Computed properties of Nb2Ag (I4/mcm)

Nb2Ag was derived from Nb2Pd (I4/mcm; itself a constructed crystal) by replacing Pd by Ag.

The geometry is from r2SCAN (500 eV cutoff) under symmetry constraints. Values from PBEsol follow a separate relaxation.

Computing times, on virtual CPUs of a shared AMD EPYC server
Method | k-points | One run
r2SCAN | 9×9×9 | 40 s on 1 CPU
PBEsol | 9×9×9 | 25 s on 1 CPU
r2SCAN+D3(BJ)-ATM | 9×9×9 | 23 s on 1 CPU
HISS | 7×7×7 | 42 s on 6 CPUs
HSE06 | 7×7×7 | 38 s on 6 CPUs
One run is the wall time to compute the 6-atom cell from scratch, at fixed geometry with those k-points, plus any analysis of its bands, orbitals and charges, which differs between methods.

A machine-learned potential finds that this structure, once disturbed, distorts and gains at least 180 meV per atom. The plasma energy is the unscreened one, from the bands' slopes on the Fermi surface, which was sampled on a fine grid of its own, and not on the k-mesh. It is not the plasmon's energy, which is shifted by transitions between bands. Among metals that have been measured, Drude fits to optical data mostly come within 10% of such values for simple and noble metals. They are up to about 40% lower for transition metals and their compounds, and lower still for strongly correlated ones. The mean over directions is a root mean square. The product ρλ of resistivity and mean free path follows from the Fermi surface alone, which was sampled on a fine grid of its own, and not on the k-mesh. It assumes one mean free path λ for all electrons, and gives neither ρ nor λ by itself. The smaller it is, the less resistivity a thin film's or wire's surfaces add. As a guide to real films it is rough: among metals that have been measured, fits to resistivity against thickness match it for some, and are larger for most, at times tenfold. The mean over directions is a harmonic one.

Method | Formation energy (eV/atom) | Volume per atom (Å³) | Drude plasma energy (mean over directions), in eV | Resistivity times mean free path, ρλ (mean over directions), in 10⁻¹⁶ Ω m²
r2SCAN | 0.472 | 18.24 | 3.65 | 12.2
PBEsol | 0.434 | 17.78 | 3.60 | 12.2

It has no band gap in r2SCAN, and the states at the Fermi level are mainly Nb d. It has none in HISS or HSE06 either.

At 0 K, PBEsol finds no imaginary vibration at the zone centre, though the machine-learned potential PET-OMat-S finds it unstable against strain. In r2SCAN it is unstable against its elements.

Tetragonal, I4/mcm (No. 140), with a = 6.483 Å, c = 5.209 Å
Nb 8h (0.357, 0.143, 0)
Ag 4a (0, 0, 1/4)